Relaxed structures from a DFT study of these cases:
- a 2-atom Pt cluster on Mo(110)
- a single Pt adatom on Mo(110)
- a 3-atom Pt cluster on Mo(110)
- a 4-atom Pt cluster on Mo(110)
- a 5-atom Pt cluster on Mo(110)
- a 6-atom Pt cluster on Mo(110)

They can include metastable forms and reference structures, such as a clean host or a free molecule. Learned potentials proposed many of the starting structures, and made any amorphous part.

A slab (Mo96Pt4), relaxed in PBEsol with the first 48 atoms held:
100
Lattice="10.8412 -7.6659 0 7.2275 10.2212 0 0 0 25.0901" pbc="T T F"
Mo 7.227 -5.111 1.991
Mo 9.938 -5.111 1.991
Mo 3.614 -2.555 1.991
Mo 6.324 -2.555 1.991
Mo 9.034 -2.555 1.991
Mo 11.745 -2.555 1.991
Mo 0 0 1.991
Mo 2.71 0 1.991
Mo 5.42 0 1.991
Mo 8.13 0 1.991
Mo 10.841 0 1.991
Mo 13.552 0 1.991
Mo 1.807 2.555 1.991
Mo 4.517 2.555 1.991
Mo 7.227 2.555 1.991
Mo 9.937 2.555 1.991
Mo 12.649 2.555 1.991
Mo 15.359 2.555 1.991
Mo 3.614 5.111 1.991
Mo 6.324 5.111 1.991
Mo 9.035 5.111 1.991
Mo 11.745 5.111 1.991
Mo 5.42 7.666 1.991
Mo 8.13 7.666 1.991
Mo 9.034 -6.388 4.205
Mo 5.42 -3.833 4.205
Mo 8.13 -3.833 4.205
Mo 10.841 -3.833 4.205
Mo 1.807 -1.277 4.205
Mo 4.517 -1.277 4.205
Mo 7.227 -1.278 4.205
Mo 9.938 -1.278 4.205
Mo 12.649 -1.277 4.205
Mo 0.903 1.277 4.205
Mo 3.614 1.277 4.205
Mo 6.324 1.277 4.205
Mo 9.034 1.277 4.205
Mo 11.745 1.277 4.205
Mo 14.455 1.277 4.205
Mo 2.71 3.833 4.205
Mo 5.42 3.833 4.205
Mo 8.13 3.833 4.205
Mo 10.841 3.833 4.205
Mo 13.552 3.833 4.205
Mo 4.517 6.388 4.205
Mo 7.227 6.388 4.205
Mo 9.938 6.388 4.205
Mo 6.324 8.944 4.205
Mo 7.246 -5.105 6.414
Mo 9.947 -5.109 6.42
Mo 3.616 -2.551 6.408
Mo 9.051 -2.558 6.434
Mo 11.762 -2.556 6.442
Mo 6.328 -2.55 6.418
Mo 2.68 -0.012 6.393
Mo 5.388 -0.005 6.403
Mo 8.102 -0.006 6.41
Mo 10.824 0.001 6.442
Mo 13.535 0.002 6.434
Mo 15.339 2.549 6.414
Mo 18.04 2.537 6.382
Mo 12.638 2.554 6.42
Mo 3.642 5.117 6.41
Mo 6.356 5.116 6.402
Mo 9.064 5.123 6.392
Mo 11.773 5.129 6.382
Mo 5.417 7.66 6.418
Mo 8.128 7.661 6.408
Mo 1.812 2.557 6.452
Mo 4.52 2.559 6.465
Mo 7.224 2.552 6.465
Mo 9.932 2.554 6.451
Mo 5.455 -3.817 8.525
Mo 8.172 -3.834 8.539
Mo 4.477 -1.286 8.529
Mo 7.189 -1.28 8.532
Mo 9.926 -1.278 8.55
Mo 14.414 1.279 8.539
Mo 17.131 1.262 8.525
Mo 13.575 3.848 8.549
Mo 16.238 3.818 8.549
Mo 4.556 6.391 8.532
Mo 7.268 6.396 8.529
Mo 9.977 6.412 8.521
Mo 8.995 8.92 8.521
Mo 11.601 -6.485 8.561
Mo 10.895 -3.872 8.613
Mo 12.66 -1.277 8.55
Mo 3.454 1.171 8.604
Mo 6.166 1.174 8.629
Mo 8.905 1.179 8.634
Mo 11.691 1.317 8.613
Mo 2.839 3.931 8.635
Mo 5.578 3.937 8.63
Mo 8.29 3.94 8.604
Mo 10.984 3.93 8.561
Pt 1.81 2.471 10.429
Pt 9.935 2.639 10.429
Pt 4.532 2.539 10.478
Pt 7.214 2.571 10.478

A slab (Mo96Pt4), relaxed in RPBE with the first 48 atoms held:
100
Lattice="10.9981 -7.7769 0 7.3321 10.3691 0 0 0 25.4533" pbc="T T F"
Mo 7.332 -5.185 2.02
Mo 10.081 -5.185 2.02
Mo 3.667 -2.592 2.02
Mo 6.416 -2.592 2.02
Mo 9.165 -2.592 2.02
Mo 11.915 -2.592 2.02
Mo 0 0 2.02
Mo 2.749 0 2.02
Mo 5.499 0 2.02
Mo 8.248 0 2.02
Mo 10.998 0 2.02
Mo 13.748 0 2.02
Mo 1.833 2.592 2.02
Mo 4.583 2.592 2.02
Mo 7.332 2.592 2.02
Mo 10.081 2.592 2.02
Mo 12.832 2.592 2.02
Mo 15.581 2.592 2.02
Mo 3.667 5.185 2.02
Mo 6.416 5.185 2.02
Mo 9.165 5.185 2.02
Mo 11.915 5.185 2.02
Mo 5.499 7.777 2.02
Mo 8.248 7.777 2.02
Mo 9.165 -6.481 4.265
Mo 5.499 -3.889 4.265
Mo 8.248 -3.889 4.265
Mo 10.998 -3.889 4.265
Mo 1.833 -1.296 4.265
Mo 4.583 -1.296 4.265
Mo 7.332 -1.296 4.265
Mo 10.081 -1.296 4.265
Mo 12.832 -1.296 4.265
Mo 0.916 1.296 4.265
Mo 3.667 1.296 4.265
Mo 6.416 1.296 4.265
Mo 9.165 1.296 4.265
Mo 11.915 1.296 4.265
Mo 14.664 1.296 4.265
Mo 2.749 3.889 4.265
Mo 5.499 3.889 4.265
Mo 8.248 3.889 4.265
Mo 10.998 3.889 4.265
Mo 13.748 3.889 4.265
Mo 4.583 6.48 4.265
Mo 7.332 6.48 4.265
Mo 10.081 6.48 4.265
Mo 6.416 9.073 4.265
Mo 7.338 -5.189 6.518
Mo 10.087 -5.188 6.508
Mo 3.679 -2.576 6.49
Mo 6.419 -2.595 6.51
Mo 9.171 -2.596 6.518
Mo 11.921 -2.584 6.519
Mo 2.743 0.005 6.519
Mo 5.488 -0.018 6.49
Mo 8.227 -0.016 6.497
Mo 10.986 0.012 6.53
Mo 13.741 0.005 6.532
Mo 1.837 2.599 6.513
Mo 4.59 2.585 6.529
Mo 7.326 2.569 6.525
Mo 10.079 2.594 6.549
Mo 12.816 2.6 6.53
Mo 15.575 2.583 6.519
Mo 3.677 5.187 6.519
Mo 6.423 5.179 6.529
Mo 9.184 5.198 6.525
Mo 11.923 5.21 6.497
Mo 5.501 7.766 6.519
Mo 8.258 7.772 6.53
Mo 7.327 10.363 6.513
Mo 5.51 -3.867 8.647
Mo 4.587 -1.3 8.636
Mo 7.316 -1.314 8.647
Mo 9.179 -6.489 8.663
Mo 11.89 -6.463 8.66
Mo 8.28 -3.911 8.66
Mo 11.011 -3.899 8.663
Mo 1.832 -1.29 8.665
Mo 10.072 -1.307 8.661
Mo 12.816 -1.28 8.656
Mo 6.354 1.228 8.719
Mo 9.117 1.186 8.728
Mo 3.66 1.295 8.664
Mo 11.863 1.333 8.737
Mo 14.644 1.305 8.656
Mo 2.755 3.893 8.659
Mo 5.488 3.875 8.73
Mo 8.285 3.862 8.715
Mo 13.755 3.901 8.661
Mo 11.086 3.97 8.728
Mo 4.619 6.455 8.666
Mo 7.341 6.495 8.73
Mo 10.125 6.561 8.72
Mo 6.413 9.066 8.66
Pt 10.001 2.648 10.624
Pt 7.004 2.763 10.678
Pt 8.895 5.436 10.679
Pt 8.607 3.633 12.593

A slab (Mo96Pt4), relaxed in PBEsol with the first 48 atoms held:
100
Lattice="10.8412 -7.6659 0 7.2275 10.2212 0 0 0 25.0901" pbc="T T F"
Mo 7.227 -5.111 1.991
Mo 9.938 -5.111 1.991
Mo 3.614 -2.555 1.991
Mo 6.324 -2.555 1.991
Mo 9.034 -2.555 1.991
Mo 11.745 -2.555 1.991
Mo 0 0 1.991
Mo 2.71 0 1.991
Mo 5.42 0 1.991
Mo 8.13 0 1.991
Mo 10.841 0 1.991
Mo 13.552 0 1.991
Mo 1.807 2.555 1.991
Mo 4.517 2.555 1.991
Mo 7.227 2.555 1.991
Mo 9.937 2.555 1.991
Mo 12.649 2.555 1.991
Mo 15.359 2.555 1.991
Mo 3.614 5.111 1.991
Mo 6.324 5.111 1.991
Mo 9.035 5.111 1.991
Mo 11.745 5.111 1.991
Mo 5.42 7.666 1.991
Mo 8.13 7.666 1.991
Mo 9.034 -6.388 4.205
Mo 5.42 -3.833 4.205
Mo 8.13 -3.833 4.205
Mo 10.841 -3.833 4.205
Mo 1.807 -1.277 4.205
Mo 4.517 -1.277 4.205
Mo 7.227 -1.278 4.205
Mo 9.938 -1.278 4.205
Mo 12.649 -1.277 4.205
Mo 0.903 1.277 4.205
Mo 3.614 1.277 4.205
Mo 6.324 1.277 4.205
Mo 9.034 1.277 4.205
Mo 11.745 1.277 4.205
Mo 14.455 1.277 4.205
Mo 2.71 3.833 4.205
Mo 5.42 3.833 4.205
Mo 8.13 3.833 4.205
Mo 10.841 3.833 4.205
Mo 13.552 3.833 4.205
Mo 4.517 6.388 4.205
Mo 7.227 6.388 4.205
Mo 9.938 6.388 4.205
Mo 6.324 8.944 4.205
Mo 7.233 -5.116 6.421
Mo 9.943 -5.114 6.411
Mo 6.328 -2.558 6.414
Mo 9.041 -2.559 6.42
Mo 3.626 -2.54 6.396
Mo 11.751 -2.547 6.421
Mo 2.703 0.005 6.423
Mo 5.41 -0.017 6.396
Mo 8.112 -0.017 6.4
Mo 10.83 0.011 6.435
Mo 13.545 0.005 6.435
Mo 4.523 2.55 6.432
Mo 7.22 2.532 6.423
Mo 15.353 2.547 6.421
Mo 1.811 2.562 6.415
Mo 12.634 2.562 6.435
Mo 3.624 5.113 6.423
Mo 6.331 5.106 6.432
Mo 9.054 5.125 6.423
Mo 11.754 5.134 6.4
Mo 5.422 7.655 6.423
Mo 8.138 7.662 6.432
Mo 7.222 10.215 6.415
Mo 9.937 2.556 6.453
Mo 11.721 -6.371 8.537
Mo 8.162 -3.855 8.538
Mo 5.439 -3.811 8.528
Mo 10.856 -3.841 8.54
Mo 1.802 -1.268 8.545
Mo 4.519 -1.279 8.516
Mo 7.213 -1.302 8.528
Mo 9.931 -1.293 8.542
Mo 12.636 -1.259 8.535
Mo 3.603 1.279 8.545
Mo 14.434 1.283 8.535
Mo 2.717 3.839 8.538
Mo 13.564 3.844 8.542
Mo 16.274 3.822 8.54
Mo 4.554 6.362 8.547
Mo 6.32 8.936 8.538
Mo 6.255 1.203 8.59
Mo 8.972 1.156 8.601
Mo 11.681 1.323 8.62
Mo 5.416 3.815 8.611
Mo 8.17 3.805 8.56
Mo 10.935 3.932 8.601
Mo 7.244 6.398 8.611
Mo 9.985 6.478 8.59
Pt 9.836 2.627 10.448
Pt 6.958 2.703 10.505
Pt 8.805 5.315 10.505
Pt 8.479 3.586 12.401

A slab (Mo96Pt5), relaxed in r2SCAN+rVV10 with the first 48 atoms held:
101
Lattice="10.8887 -7.6995 0 7.2591 10.266 0 0 0 25.2" pbc="T T F"
Mo 7.259 -5.133 2
Mo 9.981 -5.133 2
Mo 3.63 -2.566 2
Mo 6.352 -2.566 2
Mo 9.074 -2.566 2
Mo 11.796 -2.566 2
Mo 0 0 2
Mo 2.722 0 2
Mo 5.444 0 2
Mo 8.166 0 2
Mo 10.889 0 2
Mo 13.611 0 2
Mo 1.815 2.566 2
Mo 4.537 2.566 2
Mo 7.259 2.566 2
Mo 9.981 2.566 2
Mo 12.704 2.566 2
Mo 15.426 2.566 2
Mo 3.63 5.133 2
Mo 6.352 5.133 2
Mo 9.074 5.133 2
Mo 11.796 5.133 2
Mo 5.444 7.7 2
Mo 8.166 7.7 2
Mo 9.074 -6.416 4.223
Mo 5.444 -3.85 4.223
Mo 8.166 -3.85 4.223
Mo 10.889 -3.85 4.223
Mo 1.815 -1.283 4.223
Mo 4.537 -1.283 4.223
Mo 7.259 -1.283 4.223
Mo 9.981 -1.283 4.223
Mo 12.704 -1.283 4.223
Mo 0.907 1.283 4.223
Mo 3.63 1.283 4.223
Mo 6.352 1.283 4.223
Mo 9.074 1.283 4.223
Mo 11.796 1.283 4.223
Mo 14.518 1.283 4.223
Mo 2.722 3.85 4.223
Mo 5.444 3.85 4.223
Mo 8.166 3.85 4.223
Mo 10.889 3.85 4.223
Mo 13.611 3.85 4.223
Mo 4.537 6.416 4.223
Mo 7.259 6.416 4.223
Mo 9.981 6.416 4.223
Mo 6.352 8.983 4.223
Mo 9.982 -5.133 6.442
Mo 6.321 -2.586 6.418
Mo 9.047 -2.581 6.42
Mo 11.76 -2.571 6.431
Mo 14.486 -2.575 6.441
Mo 0.027 0.015 6.42
Mo 2.752 0.02 6.417
Mo 1.82 2.573 6.448
Mo 10.008 2.581 6.441
Mo 12.737 2.575 6.441
Mo 15.461 2.571 6.431
Mo 6.325 5.119 6.442
Mo 14.515 5.126 6.448
Mo 5.464 0.001 6.451
Mo 8.178 -0.002 6.474
Mo 10.893 0.007 6.488
Mo 13.611 0 6.494
Mo 4.553 2.563 6.457
Mo 7.279 2.56 6.471
Mo 9.055 5.14 6.471
Mo 11.782 5.136 6.457
Mo 5.439 7.693 6.489
Mo 8.154 7.701 6.473
Mo 10.869 7.7 6.451
Mo 9.129 -6.412 8.574
Mo 8.135 -3.879 8.564
Mo 10.838 -3.852 8.573
Mo 13.565 -3.855 8.574
Mo 7.142 -1.393 8.599
Mo 9.84 -1.379 8.65
Mo 4.536 -1.281 8.605
Mo 1.929 -1.17 8.602
Mo 0.94 1.311 8.567
Mo 3.689 1.291 8.57
Mo 5.423 3.825 8.579
Mo 8.167 3.849 8.592
Mo 10.912 3.873 8.578
Mo 13.66 3.853 8.576
Mo 12.646 6.409 8.569
Mo 6.494 9.082 8.647
Mo 12.539 -1.372 8.663
Mo 15.296 -1.388 8.665
Mo 6.413 1.255 8.658
Mo 9.21 1.377 8.672
Mo 11.926 1.392 8.663
Mo 14.679 1.376 8.667
Mo 7.12 6.326 8.672
Mo 9.922 6.447 8.654
Pt 8.176 -0.083 10.482
Pt 10.921 -0.014 10.541
Pt 13.622 -0.007 10.531
Pt 16.322 0.011 10.541
Pt 8.176 7.772 10.484

A slab (Mo96Pt5), relaxed in r2SCAN+rVV10 with the first 48 atoms held:
101
Lattice="10.8887 -7.6995 0 7.2591 10.266 0 0 0 25.2" pbc="T T F"
Mo 7.259 -5.133 2
Mo 9.981 -5.133 2
Mo 3.63 -2.566 2
Mo 6.352 -2.566 2
Mo 9.074 -2.566 2
Mo 11.796 -2.566 2
Mo 0 0 2
Mo 2.722 0 2
Mo 5.444 0 2
Mo 8.166 0 2
Mo 10.889 0 2
Mo 13.611 0 2
Mo 1.815 2.566 2
Mo 4.537 2.566 2
Mo 7.259 2.566 2
Mo 9.981 2.566 2
Mo 12.704 2.566 2
Mo 15.426 2.566 2
Mo 3.63 5.133 2
Mo 6.352 5.133 2
Mo 9.074 5.133 2
Mo 11.796 5.133 2
Mo 5.444 7.7 2
Mo 8.166 7.7 2
Mo 9.074 -6.416 4.223
Mo 5.444 -3.85 4.223
Mo 8.166 -3.85 4.223
Mo 10.889 -3.85 4.223
Mo 1.815 -1.283 4.223
Mo 4.537 -1.283 4.223
Mo 7.259 -1.283 4.223
Mo 9.981 -1.283 4.223
Mo 12.704 -1.283 4.223
Mo 0.907 1.283 4.223
Mo 3.63 1.283 4.223
Mo 6.352 1.283 4.223
Mo 9.074 1.283 4.223
Mo 11.796 1.283 4.223
Mo 14.518 1.283 4.223
Mo 2.722 3.85 4.223
Mo 5.444 3.85 4.223
Mo 8.166 3.85 4.223
Mo 10.889 3.85 4.223
Mo 13.611 3.85 4.223
Mo 4.537 6.416 4.223
Mo 7.259 6.416 4.223
Mo 9.981 6.416 4.223
Mo 6.352 8.983 4.223
Mo 14.507 -2.566 6.447
Mo 8.176 0.018 6.428
Mo 10.893 -0.011 6.447
Mo 13.611 0 6.44
Mo 16.329 0.011 6.447
Mo 4.551 2.582 6.427
Mo 7.274 2.589 6.403
Mo 9.996 2.556 6.438
Mo 12.715 2.566 6.447
Mo 6.336 5.144 6.438
Mo 9.058 5.111 6.403
Mo 11.782 5.117 6.427
Mo 8.156 7.681 6.427
Mo 7.248 -5.116 6.475
Mo 9.981 -5.133 6.491
Mo 6.351 -2.566 6.495
Mo 9.054 -2.562 6.474
Mo 11.784 -2.583 6.458
Mo 0.02 -0.004 6.475
Mo 2.724 -0.001 6.495
Mo 5.454 0.013 6.466
Mo 1.825 2.549 6.475
Mo 15.437 2.584 6.458
Mo 10.879 7.686 6.466
Mo 8.166 3.85 8.533
Mo 9.085 -6.4 8.583
Mo 10.877 -3.866 8.583
Mo 4.535 -1.282 8.64
Mo 9.98 -1.277 8.588
Mo 12.699 -1.29 8.578
Mo 15.396 -1.262 8.586
Mo 9.113 1.292 8.572
Mo 11.825 1.262 8.586
Mo 14.523 1.29 8.578
Mo 6.455 1.429 8.569
Mo 10.893 3.81 8.572
Mo 13.604 3.848 8.588
Mo 2.729 3.852 8.587
Mo 5.439 3.89 8.572
Mo 9.878 6.271 8.569
Mo 7.22 6.408 8.572
Mo 6.352 8.975 8.587
Mo 8.057 -3.773 8.708
Mo 7.33 -1.156 8.682
Mo 1.017 1.206 8.706
Mo 3.726 1.391 8.682
Mo 12.607 6.307 8.682
Mo 9.005 8.856 8.682
Pt 5.592 0.189 10.51
Pt 10.76 7.497 10.511
Pt 6.3 -2.53 10.566
Pt 2.79 -0.048 10.564
Pt 4.534 -1.28 12.361

A slab (Mo96Pt5), relaxed in r2SCAN+rVV10 with the first 48 atoms held:
101
Lattice="10.8887 -7.6995 0 7.2591 10.266 0 0 0 25.2" pbc="T T F"
Mo 7.259 -5.133 2
Mo 9.981 -5.133 2
Mo 3.63 -2.566 2
Mo 6.352 -2.566 2
Mo 9.074 -2.566 2
Mo 11.796 -2.566 2
Mo 0 0 2
Mo 2.722 0 2
Mo 5.444 0 2
Mo 8.166 0 2
Mo 10.889 0 2
Mo 13.611 0 2
Mo 1.815 2.566 2
Mo 4.537 2.566 2
Mo 7.259 2.566 2
Mo 9.981 2.566 2
Mo 12.704 2.566 2
Mo 15.426 2.566 2
Mo 3.63 5.133 2
Mo 6.352 5.133 2
Mo 9.074 5.133 2
Mo 11.796 5.133 2
Mo 5.444 7.7 2
Mo 8.166 7.7 2
Mo 9.074 -6.416 4.223
Mo 5.444 -3.85 4.223
Mo 8.166 -3.85 4.223
Mo 10.889 -3.85 4.223
Mo 1.815 -1.283 4.223
Mo 4.537 -1.283 4.223
Mo 7.259 -1.283 4.223
Mo 9.981 -1.283 4.223
Mo 12.704 -1.283 4.223
Mo 0.907 1.283 4.223
Mo 3.63 1.283 4.223
Mo 6.352 1.283 4.223
Mo 9.074 1.283 4.223
Mo 11.796 1.283 4.223
Mo 14.518 1.283 4.223
Mo 2.722 3.85 4.223
Mo 5.444 3.85 4.223
Mo 8.166 3.85 4.223
Mo 10.889 3.85 4.223
Mo 13.611 3.85 4.223
Mo 4.537 6.416 4.223
Mo 7.259 6.416 4.223
Mo 9.981 6.416 4.223
Mo 6.352 8.983 4.223
Mo 10.892 -7.678 6.43
Mo 11.802 -2.551 6.422
Mo 9.088 -2.544 6.432
Mo 8.163 0.008 6.447
Mo 10.891 0.007 6.449
Mo 13.607 -0.021 6.434
Mo 12.706 2.537 6.441
Mo 4.534 2.552 6.446
Mo 7.256 2.575 6.444
Mo 3.622 5.106 6.417
Mo 9.987 -5.107 6.454
Mo 12.694 -5.13 6.457
Mo 6.358 -2.577 6.458
Mo 2.717 -0.001 6.454
Mo 5.442 -0.012 6.453
Mo 16.325 0.004 6.487
Mo 9.979 2.576 6.46
Mo 15.409 2.552 6.459
Mo 6.354 5.138 6.455
Mo 9.071 5.147 6.458
Mo 11.811 5.123 6.474
Mo 14.516 5.13 6.481
Mo 8.158 7.715 6.468
Mo 10.888 7.69 6.469
Mo 9.057 -6.378 8.594
Mo 11.809 -6.386 8.649
Mo 10.958 -3.771 8.64
Mo 8.207 -3.711 8.638
Mo 4.554 -1.316 8.578
Mo 7.265 -1.273 8.588
Mo 12.698 -1.298 8.557
Mo 1.781 -1.241 8.588
Mo 9.986 -1.242 8.568
Mo 3.618 1.278 8.585
Mo 6.356 1.284 8.585
Mo 9.047 1.303 8.588
Mo 11.805 1.253 8.58
Mo 2.723 3.83 8.569
Mo 5.46 3.814 8.59
Mo 10.892 3.837 8.584
Mo 8.147 3.879 8.586
Mo 4.48 6.27 8.604
Mo 9.97 6.415 8.584
Mo 5.504 -3.885 8.661
Mo 14.485 1.171 8.678
Mo 17.275 1.415 8.665
Mo 13.549 3.727 8.67
Mo 7.246 6.422 8.658
Pt 10.246 -5.257 10.549
Pt 7.324 -5.146 10.502
Pt 5.441 7.592 10.47
Pt 15.584 2.51 10.641
Pt 8.7 -5.987 12.502

A slab (Mo96Pt5), relaxed in RPBE with the first 48 atoms held:
101
Lattice="10.9981 -7.7769 0 7.3321 10.3691 0 0 0 25.4533" pbc="T T F"
Mo 7.332 -5.185 2.02
Mo 10.081 -5.185 2.02
Mo 3.667 -2.592 2.02
Mo 6.416 -2.592 2.02
Mo 9.165 -2.592 2.02
Mo 11.915 -2.592 2.02
Mo 0 0 2.02
Mo 2.749 0 2.02
Mo 5.499 0 2.02
Mo 8.248 0 2.02
Mo 10.998 0 2.02
Mo 13.748 0 2.02
Mo 1.833 2.592 2.02
Mo 4.583 2.592 2.02
Mo 7.332 2.592 2.02
Mo 10.081 2.592 2.02
Mo 12.832 2.592 2.02
Mo 15.581 2.592 2.02
Mo 3.667 5.185 2.02
Mo 6.416 5.185 2.02
Mo 9.165 5.185 2.02
Mo 11.915 5.185 2.02
Mo 5.499 7.777 2.02
Mo 8.248 7.777 2.02
Mo 9.165 -6.481 4.265
Mo 5.499 -3.889 4.265
Mo 8.248 -3.889 4.265
Mo 10.998 -3.889 4.265
Mo 1.833 -1.296 4.265
Mo 4.583 -1.296 4.265
Mo 7.332 -1.296 4.265
Mo 10.081 -1.296 4.265
Mo 12.832 -1.296 4.265
Mo 0.916 1.296 4.265
Mo 3.667 1.296 4.265
Mo 6.416 1.296 4.265
Mo 9.165 1.296 4.265
Mo 11.915 1.296 4.265
Mo 14.664 1.296 4.265
Mo 2.749 3.889 4.265
Mo 5.499 3.889 4.265
Mo 8.248 3.889 4.265
Mo 10.998 3.889 4.265
Mo 13.748 3.889 4.265
Mo 4.583 6.48 4.265
Mo 7.332 6.48 4.265
Mo 10.081 6.48 4.265
Mo 6.416 9.073 4.265
Mo 10.081 -5.184 6.506
Mo 12.835 -5.175 6.511
Mo 6.383 -2.615 6.478
Mo 9.133 -2.607 6.483
Mo 11.874 -2.595 6.496
Mo 14.627 -2.599 6.505
Mo 0.031 0.015 6.484
Mo 2.782 0.022 6.478
Mo 5.519 0.001 6.515
Mo 8.261 -0.001 6.542
Mo 4.599 2.59 6.521
Mo 7.354 2.585 6.537
Mo 10.112 2.605 6.507
Mo 12.867 2.599 6.505
Mo 15.621 2.595 6.496
Mo 6.386 5.172 6.506
Mo 9.143 5.192 6.537
Mo 11.898 5.187 6.52
Mo 14.66 5.176 6.511
Mo 8.237 7.778 6.542
Mo 10.978 7.775 6.515
Mo 11.003 0.007 6.558
Mo 13.748 0 6.563
Mo 5.495 7.77 6.557
Mo 9.22 -6.482 8.645
Mo 8.211 -3.917 8.642
Mo 10.941 -3.889 8.645
Mo 13.704 -3.886 8.647
Mo 0.955 1.325 8.64
Mo 3.72 1.304 8.643
Mo 13.791 3.886 8.646
Mo 12.777 6.472 8.644
Mo 7.213 -1.407 8.683
Mo 9.932 -1.391 8.733
Mo 4.582 -1.297 8.681
Mo 1.952 -1.185 8.681
Mo 6.468 1.268 8.732
Mo 5.48 3.87 8.653
Mo 8.248 3.888 8.668
Mo 11.017 3.907 8.654
Mo 10.029 6.507 8.734
Mo 6.564 9.167 8.735
Mo 12.663 -1.385 8.753
Mo 15.447 -1.4 8.75
Mo 9.303 1.381 8.758
Mo 12.047 1.399 8.752
Mo 14.833 1.385 8.751
Mo 7.194 6.396 8.758
Pt 8.207 -0.06 10.606
Pt 8.289 7.838 10.605
Pt 11.005 -0.011 10.662
Pt 13.747 0 10.653
Pt 16.488 0.006 10.662

A slab (Mo96Pt5), relaxed in PBEsol with the first 48 atoms held:
101
Lattice="10.8412 -7.6659 0 7.2275 10.2212 0 0 0 25.0901" pbc="T T F"
Mo 7.227 -5.111 1.991
Mo 9.938 -5.111 1.991
Mo 3.614 -2.555 1.991
Mo 6.324 -2.555 1.991
Mo 9.034 -2.555 1.991
Mo 11.745 -2.555 1.991
Mo 0 0 1.991
Mo 2.71 0 1.991
Mo 5.42 0 1.991
Mo 8.13 0 1.991
Mo 10.841 0 1.991
Mo 13.552 0 1.991
Mo 1.807 2.555 1.991
Mo 4.517 2.555 1.991
Mo 7.227 2.555 1.991
Mo 9.937 2.555 1.991
Mo 12.649 2.555 1.991
Mo 15.359 2.555 1.991
Mo 3.614 5.111 1.991
Mo 6.324 5.111 1.991
Mo 9.035 5.111 1.991
Mo 11.745 5.111 1.991
Mo 5.42 7.666 1.991
Mo 8.13 7.666 1.991
Mo 9.034 -6.388 4.205
Mo 5.42 -3.833 4.205
Mo 8.13 -3.833 4.205
Mo 10.841 -3.833 4.205
Mo 1.807 -1.277 4.205
Mo 4.517 -1.277 4.205
Mo 7.227 -1.278 4.205
Mo 9.938 -1.278 4.205
Mo 12.649 -1.277 4.205
Mo 0.903 1.277 4.205
Mo 3.614 1.277 4.205
Mo 6.324 1.277 4.205
Mo 9.034 1.277 4.205
Mo 11.745 1.277 4.205
Mo 14.455 1.277 4.205
Mo 2.71 3.833 4.205
Mo 5.42 3.833 4.205
Mo 8.13 3.833 4.205
Mo 10.841 3.833 4.205
Mo 13.552 3.833 4.205
Mo 4.517 6.388 4.205
Mo 7.227 6.388 4.205
Mo 9.938 6.388 4.205
Mo 6.324 8.944 4.205
Mo 9.938 -5.111 6.409
Mo 6.293 -2.577 6.383
Mo 9.004 -2.571 6.387
Mo 11.706 -2.56 6.4
Mo 14.419 -2.563 6.409
Mo 0.03 0.016 6.388
Mo 2.742 0.021 6.383
Mo 5.44 0.001 6.419
Mo 8.143 -0.001 6.447
Mo 7.25 2.548 6.44
Mo 1.812 2.564 6.414
Mo 4.535 2.552 6.424
Mo 9.966 2.568 6.411
Mo 12.683 2.563 6.409
Mo 15.397 2.559 6.4
Mo 6.295 5.098 6.411
Mo 9.012 5.118 6.44
Mo 11.727 5.114 6.424
Mo 14.45 5.102 6.414
Mo 8.12 7.668 6.447
Mo 10.822 7.664 6.419
Mo 10.847 0.007 6.461
Mo 13.552 0 6.465
Mo 5.416 7.659 6.46
Mo 9.086 -6.385 8.526
Mo 8.093 -3.866 8.523
Mo 10.787 -3.838 8.526
Mo 13.509 -3.836 8.529
Mo 0.941 1.312 8.521
Mo 3.671 1.287 8.523
Mo 5.405 3.807 8.535
Mo 13.593 3.836 8.528
Mo 10.856 3.859 8.535
Mo 12.59 6.378 8.523
Mo 7.097 -1.396 8.559
Mo 9.774 -1.378 8.605
Mo 12.465 -1.372 8.627
Mo 15.201 -1.387 8.625
Mo 4.517 -1.279 8.564
Mo 1.938 -1.16 8.557
Mo 6.391 1.241 8.611
Mo 9.185 1.37 8.631
Mo 11.9 1.386 8.627
Mo 14.638 1.37 8.626
Mo 8.131 3.833 8.554
Mo 7.076 6.296 8.631
Mo 9.871 6.423 8.613
Mo 6.487 9.043 8.607
Pt 8.124 -0.076 10.426
Pt 8.134 7.744 10.424
Pt 10.855 -0.012 10.479
Pt 13.549 0.001 10.473
Pt 16.244 0.009 10.479
